Relaxed structures from a DFT study of Te on Si's site at the 30° Shockley partial in Si (Fd-3m)

They can include metastable forms and reference structures, such as a clean host or a free molecule. Learned potentials proposed many of the starting structures, and made any amorphous part.

The defect in the dipole's cell (Si575Te, charge +2), relaxed in r2SCAN:
576
Lattice="20.5541 -18.8822 0.9265 19.5229 18.8822 -0.7957 0 0 15.3992" pbc="T T T"
Si 11.993 9.022 -0.322
Si 27.566 9.829 -0.263
Si 16.501 5.884 -0.152
Si 25.38 6.673 -0.174
Si 25.363 9.021 -0.183
Si 14.235 9.796 -0.207
Si 14.268 12.163 -0.188
Si 16.551 3.529 -0.085
Si 23.224 3.531 -0.07
Si 23.171 5.883 -0.124
Si 18.726 6.663 -0.124
Si 18.71 9.019 -0.14
Si 20.932 9.803 -0.135
Si 20.944 12.16 -0.107
Si 16.509 12.937 -0.12
Si 23.162 12.948 -0.132
Si 23.197 15.304 -0.067
Si 21.017 2.739 -0.046
Si 16.576 15.295 -0.047
Si 18.813 16.103 -0.021
Si 12.38 -0.411 0.14
Si 18.913 -0.399 0.082
Si 14.552 0.388 0.067
Si 21.117 0.386 0.062
Si 25.754 -2.747 0.249
Si 12.423 -2.778 0.265
Si 28.072 -6.677 0.399
Si 10.289 -6.033 0.435
Si 10.285 -3.725 0.436
Si 30.266 -3.486 0.424
Si 30.314 -5.879 0.5
Si 8.049 -6.723 0.556
Si 5.88 -2.772 0.67
Si 32.581 -2.991 0.783
Si 5.955 -0.392 0.848
Si 3.79 0.41 0.939
Si 39.567 -0.412 1.066
Si 37.384 0.416 1.115
Te 32.778 -0.366 1.236
Si 4.068 2.764 1.161
Si 6.336 3.528 1.242
Si 6.377 5.892 1.317
Si 33.122 3.605 1.437
Si 33.139 5.954 1.477
Si 8.627 6.641 1.517
Si 28.695 6.725 1.611
Si 28.688 9.063 1.633
Si 10.874 9.825 1.578
Si 9.187 -0.624 1.715
Si 10.951 2.692 1.679
Si 30.893 2.943 1.661
Si 13.137 5.875 1.679
Si 26.502 5.901 1.74
Si 15.361 9.023 1.734
Si 13.174 3.513 1.761
Si 26.542 3.548 1.793
Si 19.843 5.878 1.81
Si 15.368 6.661 1.757
Si 22.059 6.663 1.801
Si 22.039 9.015 1.787
Si 17.592 9.801 1.782
Si 24.254 9.799 1.751
Si 24.256 12.148 1.774
Si 17.614 12.16 1.81
Si 19.842 12.948 1.826
Si 28.77 -0.406 1.943
Si 24.475 0.392 1.941
Si 17.68 2.742 1.862
Si 24.346 2.745 1.855
Si 19.896 3.525 1.868
Si 19.894 15.305 1.898
Si 22.118 16.105 1.881
Si 15.596 -0.4 2.041
Si 22.27 -0.402 1.978
Si 11.247 0.367 2.037
Si 17.801 0.39 2.004
Si 17.975 -16.099 2.092
Si 20.203 -15.312 2.076
Si 20.246 -12.955 2.149
Si 20.176 -3.535 2.112
Si 15.726 -2.753 2.128
Si 22.394 -2.754 2.118
Si 22.476 -12.176 2.166
Si 15.829 -12.15 2.202
Si 15.822 -9.8 2.228
Si 22.488 -9.816 2.195
Si 18.04 -9.023 2.191
Si 24.721 -9.041 2.243
Si 18.015 -6.67 2.178
Si 24.705 -6.679 2.221
Si 13.571 -5.903 2.242
Si 20.233 -5.889 2.169
Si 13.527 -3.55 2.192
Si 26.892 -3.533 2.217
Si 11.387 -9.06 2.349
Si 26.938 -5.897 2.3
Si 9.171 -2.883 2.327
Si 29.125 -2.723 2.312
Si 29.198 -9.859 2.401
Si 11.376 -6.722 2.371
Si 30.681 0.759 2.44
Si 31.445 -6.676 2.465
Si 6.943 -5.955 2.5
Si 6.962 -3.617 2.545
Si 33.701 -5.943 2.659
Si 7.258 0.365 2.696
Si 33.762 -3.577 2.759
Si 36.023 -2.79 2.806
Si 2.723 -0.409 2.858
Si 0.535 0.402 2.91
Si 36.316 -0.436 3.022
Si 7.479 2.705 3.15
Si 34.225 0.482 3.319
Si 34.215 2.846 3.343
Si 32.029 6.723 3.425
Si 9.749 3.43 3.536
Si 9.753 5.82 3.476
Si 11.993 9.021 3.532
Si 29.775 3.746 3.575
Si 29.783 6.052 3.553
Si 11.989 6.641 3.577
Si 14.232 9.8 3.647
Si 27.58 9.815 3.586
Si 14.318 2.734 3.727
Si 27.643 2.775 3.723
Si 16.496 5.88 3.698
Si 23.181 5.882 3.724
Si 18.722 6.661 3.727
Si 25.39 6.677 3.674
Si 18.709 9.018 3.709
Si 25.368 9.026 3.665
Si 20.932 9.804 3.714
Si 14.26 12.168 3.678
Si 20.949 12.161 3.74
Si 16.5 12.946 3.735
Si 23.17 12.949 3.715
Si 21.025 2.741 3.802
Si 16.544 3.523 3.766
Si 23.232 3.529 3.778
Si 16.554 15.306 3.817
Si 23.219 15.307 3.778
Si 18.793 16.104 3.834
Si 18.955 -0.396 3.919
Si 25.509 -0.403 3.918
Si 14.439 0.385 3.948
Si 21.159 0.389 3.9
Si 27.681 0.404 3.864
Si 21.283 -16.113 3.994
Si 16.914 -15.286 4.047
Si 23.524 -15.32 4.019
Si 19.056 -2.749 4.027
Si 12.226 -0.429 4.046
Si 23.578 -12.961 4.094
Si 16.927 -12.933 4.112
Si 19.149 -12.161 4.084
Si 19.149 -9.806 4.113
Si 21.373 -9.029 4.117
Si 21.349 -6.674 4.103
Si 16.904 -5.889 4.105
Si 23.575 -5.898 4.131
Si 16.848 -3.538 4.052
Si 23.52 -3.543 4.065
Si 12.416 -2.774 4.122
Si 25.741 -2.749 4.108
Si 25.821 -12.189 4.16
Si 12.511 -9.826 4.243
Si 25.842 -9.822 4.182
Si 14.715 -9.023 4.164
Si 14.693 -6.675 4.155
Si 28.083 -9.046 4.298
Si 28.087 -6.667 4.252
Si 10.245 -5.912 4.292
Si 10.226 -3.552 4.299
Si 30.337 -3.466 4.297
Si 8.046 -6.722 4.407
Si 30.327 -5.855 4.351
Si 5.921 -2.792 4.512
Si 6.135 -0.431 4.634
Si 32.619 -2.749 4.657
Si 3.929 0.392 4.742
Si 30.912 0.64 4.839
Si 39.497 -0.41 4.949
Si 37.301 0.405 5.025
Si 4.087 2.755 5
Si 32.957 -0.417 5.065
Si 6.349 3.519 5.075
Si 6.386 5.886 5.158
Si 33.126 3.65 5.289
Si 33.141 5.983 5.335
Si 30.926 2.908 5.411
Si 8.632 6.642 5.362
Si 10.874 9.833 5.428
Si 10.923 2.678 5.544
Si 13.128 5.864 5.532
Si 28.69 6.736 5.517
Si 28.686 9.07 5.509
Si 13.159 3.497 5.615
Si 26.534 3.552 5.649
Si 26.497 5.905 5.598
Si 15.362 6.654 5.607
Si 22.061 6.663 5.647
Si 15.359 9.016 5.582
Si 22.039 9.015 5.635
Si 17.591 9.799 5.629
Si 24.253 9.797 5.6
Si 24.252 12.145 5.628
Si 28.955 -0.369 5.728
Si 17.684 2.743 5.708
Si 24.339 2.746 5.714
Si 19.899 3.526 5.716
Si 19.846 5.879 5.657
Si 17.616 12.159 5.655
Si 19.845 12.948 5.672
Si 19.899 15.305 5.739
Si 22.126 16.106 5.72
Si 15.632 -0.401 5.846
Si 17.828 0.392 5.824
Si 24.436 0.393 5.84
Si 20.193 -15.314 5.934
Si 22.242 -0.403 5.857
Si 17.964 -16.108 5.958
Si 20.24 -12.956 6.003
Si 22.47 -12.172 6.019
Si 22.487 -9.813 6.046
Si 18.042 -9.019 6.044
Si 18.014 -6.668 6.033
Si 20.231 -5.889 6.022
Si 13.534 -3.554 6.04
Si 20.173 -3.536 5.965
Si 15.731 -2.754 5.969
Si 22.389 -2.754 5.972
Si 11.091 0.347 5.986
Si 15.833 -12.141 6.053
Si 15.826 -9.794 6.081
Si 24.721 -9.036 6.094
Si 24.711 -6.673 6.071
Si 13.577 -5.905 6.085
Si 26.946 -5.885 6.147
Si 26.909 -3.518 6.066
Si 29.146 -2.7 6.143
Si 29.201 -9.858 6.25
Si 11.388 -9.063 6.174
Si 11.38 -6.727 6.171
Si 31.445 -6.667 6.317
Si 9.145 -2.873 6.304
Si 6.937 -5.958 6.354
Si 6.945 -3.622 6.423
Si 33.69 -5.908 6.515
Si 33.737 -3.539 6.599
Si 7.093 0.394 6.648
Si 35.997 -2.77 6.671
Si 2.78 -0.407 6.65
Si 0.587 0.401 6.716
Si 36.157 -0.406 6.931
Si 9.143 -0.621 6.96
Si 7.45 2.723 7.019
Si 33.956 0.431 7.057
Si 34.167 2.795 7.176
Si 9.746 5.827 7.329
Si 32.025 6.735 7.282
Si 9.734 3.439 7.391
Si 29.836 3.57 7.409
Si 29.826 5.927 7.398
Si 11.985 6.643 7.427
Si 11.994 9.022 7.378
Si 27.565 9.831 7.439
Si 16.502 5.884 7.546
Si 25.38 6.673 7.527
Si 25.362 9.022 7.516
Si 14.234 9.801 7.492
Si 14.264 12.168 7.51
Si 14.332 2.734 7.573
Si 27.652 2.771 7.566
Si 16.551 3.528 7.614
Si 23.223 3.531 7.631
Si 23.171 5.883 7.576
Si 18.726 6.664 7.575
Si 18.71 9.02 7.558
Si 20.933 9.804 7.564
Si 20.944 12.16 7.591
Si 16.505 12.946 7.578
Si 23.162 12.948 7.566
Si 16.568 15.305 7.649
Si 23.197 15.304 7.63
Si 25.621 -0.398 7.74
Si 27.828 0.425 7.657
Si 21.017 2.74 7.654
Si 18.807 16.104 7.677
Si 21.295 -16.114 7.838
Si 12.38 -0.411 7.839
Si 18.912 -0.398 7.782
Si 14.552 0.388 7.767
Si 21.116 0.387 7.763
Si 16.869 -15.308 7.901
Si 23.535 -15.323 7.859
Si 23.584 -12.964 7.937
Si 19.137 -12.168 7.936
Si 16.84 -3.535 7.904
Si 23.527 -3.538 7.913
Si 19.048 -2.75 7.878
Si 16.914 -12.95 7.964
Si 25.826 -12.195 8.003
Si 19.147 -9.812 7.964
Si 25.844 -9.826 8.028
Si 14.709 -9.025 8.016
Si 21.372 -9.031 7.968
Si 14.683 -6.676 8.009
Si 21.353 -6.674 7.952
Si 16.894 -5.888 7.957
Si 23.58 -5.895 7.979
Si 12.423 -2.778 7.965
Si 25.752 -2.748 7.953
Si 12.493 -9.803 8.098
Si 28.083 -9.046 8.146
Si 28.085 -6.666 8.101
Si 10.289 -6.033 8.134
Si 10.285 -3.725 8.135
Si 30.326 -3.454 8.144
Si 30.32 -5.845 8.2
Si 8.048 -6.721 8.256
Si 5.88 -2.773 8.368
Si 32.595 -2.72 8.516
Si 5.954 -0.393 8.544
Si 3.79 0.41 8.634
Si 39.559 -0.411 8.76
Si 37.371 0.4 8.81
Si 4.068 2.764 8.859
Si 6.336 3.528 8.941
Si 32.806 -0.378 8.973
Si 6.378 5.893 9.016
Si 33.113 3.622 9.136
Si 33.136 5.96 9.181
Si 8.627 6.643 9.216
Si 28.694 6.73 9.318
Si 28.686 9.066 9.336
Si 10.875 9.831 9.274
Si 9.186 -0.625 9.415
Si 10.95 2.692 9.378
Si 30.907 2.884 9.363
Si 13.137 5.875 9.377
Si 26.502 5.902 9.441
Si 15.361 9.022 9.429
Si 13.174 3.513 9.46
Si 26.541 3.549 9.495
Si 19.843 5.879 9.51
Si 15.368 6.661 9.455
Si 22.059 6.664 9.501
Si 22.039 9.016 9.486
Si 17.593 9.802 9.479
Si 24.254 9.8 9.451
Si 24.256 12.148 9.474
Si 17.614 12.161 9.503
Si 19.842 12.948 9.524
Si 24.47 0.393 9.645
Si 17.679 2.742 9.562
Si 24.345 2.746 9.556
Si 19.896 3.525 9.568
Si 19.895 15.305 9.592
Si 22.119 16.105 9.579
Si 15.596 -0.4 9.741
Si 22.267 -0.401 9.68
Si 28.824 -0.379 9.652
Si 11.246 0.367 9.736
Si 17.801 0.391 9.704
Si 17.972 -16.113 9.792
Si 20.197 -15.315 9.775
Si 20.244 -12.959 9.848
Si 20.175 -3.535 9.812
Si 15.726 -2.752 9.827
Si 22.392 -2.753 9.817
Si 22.474 -12.177 9.865
Si 15.825 -12.149 9.903
Si 15.824 -9.801 9.929
Si 22.487 -9.818 9.895
Si 18.04 -9.022 9.891
Si 24.719 -9.042 9.942
Si 18.015 -6.67 9.878
Si 24.705 -6.681 9.92
Si 13.571 -5.901 9.942
Si 20.233 -5.889 9.868
Si 13.527 -3.549 9.892
Si 26.896 -3.532 9.917
Si 26.937 -5.895 9.997
Si 9.17 -2.884 10.027
Si 29.119 -2.707 9.993
Si 30.882 0.621 9.959
Si 29.2 -9.857 10.099
Si 11.385 -9.055 10.051
Si 11.375 -6.719 10.072
Si 31.45 -6.669 10.155
Si 6.943 -5.954 10.2
Si 6.962 -3.616 10.245
Si 33.7 -5.918 10.348
Si 33.755 -3.554 10.411
Si 7.256 0.365 10.394
Si 36.018 -2.78 10.504
Si 2.727 -0.409 10.553
Si 0.54 0.402 10.598
Si 36.296 -0.426 10.722
Si 34.14 0.398 10.793
Si 7.479 2.705 10.849
Si 34.206 2.776 11.002
Si 32.025 6.728 11.122
Si 9.749 3.43 11.235
Si 9.753 5.82 11.174
Si 29.787 6.034 11.248
Si 11.994 9.021 11.227
Si 29.787 3.725 11.251
Si 11.989 6.641 11.275
Si 14.234 9.798 11.342
Si 27.58 9.816 11.288
Si 14.318 2.734 11.427
Si 27.651 2.772 11.418
Si 16.496 5.88 11.398
Si 23.181 5.883 11.424
Si 18.721 6.662 11.426
Si 25.39 6.678 11.374
Si 18.709 9.019 11.407
Si 25.368 9.027 11.366
Si 20.932 9.805 11.414
Si 14.263 12.165 11.353
Si 20.949 12.162 11.439
Si 16.503 12.941 11.431
Si 23.17 12.95 11.415
Si 27.688 0.405 11.544
Si 21.024 2.741 11.502
Si 16.544 3.523 11.466
Si 23.231 3.53 11.478
Si 16.564 15.3 11.496
Si 23.219 15.307 11.476
Si 18.8 16.101 11.531
Si 18.954 -0.396 11.62
Si 25.518 -0.4 11.616
Si 14.439 0.385 11.648
Si 21.157 0.389 11.601
Si 21.284 -16.113 11.69
Si 16.89 -15.306 11.738
Si 23.525 -15.32 11.718
Si 19.056 -2.749 11.727
Si 12.226 -0.428 11.746
Si 23.579 -12.962 11.792
Si 16.923 -12.95 11.808
Si 19.142 -12.167 11.782
Si 19.147 -9.811 11.812
Si 21.371 -9.032 11.816
Si 21.348 -6.676 11.802
Si 16.904 -5.889 11.804
Si 23.574 -5.899 11.829
Si 16.848 -3.537 11.752
Si 23.519 -3.544 11.764
Si 12.416 -2.773 11.822
Si 25.737 -2.748 11.801
Si 25.821 -12.189 11.858
Si 12.509 -9.824 11.945
Si 25.842 -9.823 11.88
Si 14.715 -9.023 11.863
Si 14.694 -6.674 11.855
Si 28.087 -6.668 11.947
Si 28.083 -9.047 11.996
Si 10.245 -5.911 11.994
Si 30.327 -5.854 12.04
Si 10.225 -3.551 11.999
Si 30.335 -3.467 11.973
Si 8.046 -6.72 12.108
Si 5.92 -2.791 12.212
Si 32.623 -2.759 12.323
Si 6.135 -0.43 12.334
Si 3.928 0.392 12.441
Si 30.923 0.621 12.418
Si 39.52 -0.414 12.644
Si 32.967 -0.426 12.654
Si 37.335 0.405 12.682
Si 4.087 2.755 12.699
Si 6.349 3.518 12.775
Si 33.128 3.633 12.937
Si 6.386 5.885 12.857
Si 33.142 5.969 13.021
Si 30.934 2.871 13.077
Si 8.632 6.64 13.061
Si 10.874 9.828 13.125
Si 10.923 2.679 13.243
Si 13.128 5.865 13.231
Si 28.692 6.73 13.208
Si 28.687 9.066 13.207
Si 13.159 3.498 13.315
Si 26.536 3.551 13.339
Si 26.497 5.903 13.297
Si 15.362 6.654 13.306
Si 22.061 6.663 13.347
Si 15.359 9.016 13.279
Si 22.038 9.015 13.335
Si 17.592 9.797 13.329
Si 24.253 9.798 13.3
Si 24.252 12.146 13.329
Si 28.982 -0.361 13.393
Si 17.684 2.743 13.408
Si 24.341 2.746 13.412
Si 19.899 3.526 13.415
Si 19.845 5.88 13.357
Si 17.618 12.156 13.352
Si 19.846 12.947 13.372
Si 19.902 15.304 13.437
Si 22.128 16.106 13.421
Si 15.631 -0.401 13.546
Si 17.827 0.392 13.525
Si 24.437 0.393 13.534
Si 17.969 -16.108 13.643
Si 20.196 -15.313 13.63
Si 22.243 -0.403 13.557
Si 20.241 -12.956 13.699
Si 22.471 -12.172 13.717
Si 15.831 -12.145 13.745
Si 22.487 -9.813 13.745
Si 18.041 -9.021 13.742
Si 18.014 -6.669 13.732
Si 20.231 -5.89 13.721
Si 13.534 -3.554 13.74
Si 20.173 -3.536 13.665
Si 15.731 -2.754 13.669
Si 22.389 -2.755 13.67
Si 11.09 0.348 13.686
Si 15.825 -9.798 13.778
Si 24.721 -9.037 13.792
Si 24.71 -6.674 13.768
Si 13.576 -5.905 13.784
Si 26.945 -5.887 13.841
Si 26.903 -3.52 13.758
Si 29.137 -2.697 13.809
Si 29.199 -9.86 13.947
Si 11.388 -9.064 13.875
Si 11.38 -6.727 13.873
Si 31.442 -6.672 14.005
Si 9.144 -2.872 14.005
Si 6.936 -5.957 14.055
Si 6.944 -3.621 14.124
Si 33.696 -5.941 14.203
Si 33.766 -3.57 14.232
Si 7.092 0.394 14.349
Si 36.022 -2.792 14.363
Si 2.784 -0.407 14.354
Si 0.593 0.401 14.417
Si 34.117 0.489 14.495
Si 36.248 -0.436 14.61
Si 9.143 -0.621 14.66
Si 7.45 2.723 14.719
Si 34.179 2.832 14.846
Si 9.746 5.826 15.029
Si 32.03 6.721 14.971
Si 9.734 3.439 15.091
Si 29.836 3.558 15.071
Si 29.828 5.92 15.088
Si 11.985 6.643 15.127
Si 27.836 0.425 15.323
Si 14.331 2.734 15.273
Si 27.651 2.771 15.261
Si 25.626 -0.398 15.431
Si 21.296 -16.114 15.535
Si 16.889 -15.298 15.589
Si 23.536 -15.323 15.559
Si 23.583 -12.964 15.636
Si 19.142 -12.165 15.633
Si 16.84 -3.536 15.604
Si 23.528 -3.537 15.612
Si 19.048 -2.751 15.578
Si 16.918 -12.941 15.658
Si 25.826 -12.198 15.703
Si 19.149 -9.809 15.662
Si 25.841 -9.83 15.727
Si 14.709 -9.028 15.713
Si 21.374 -9.029 15.667
Si 14.683 -6.678 15.707
Si 21.354 -6.673 15.651
Si 16.894 -5.889 15.656
Si 23.581 -5.894 15.678
Si 12.496 -9.813 15.796
Si 28.081 -9.055 15.845
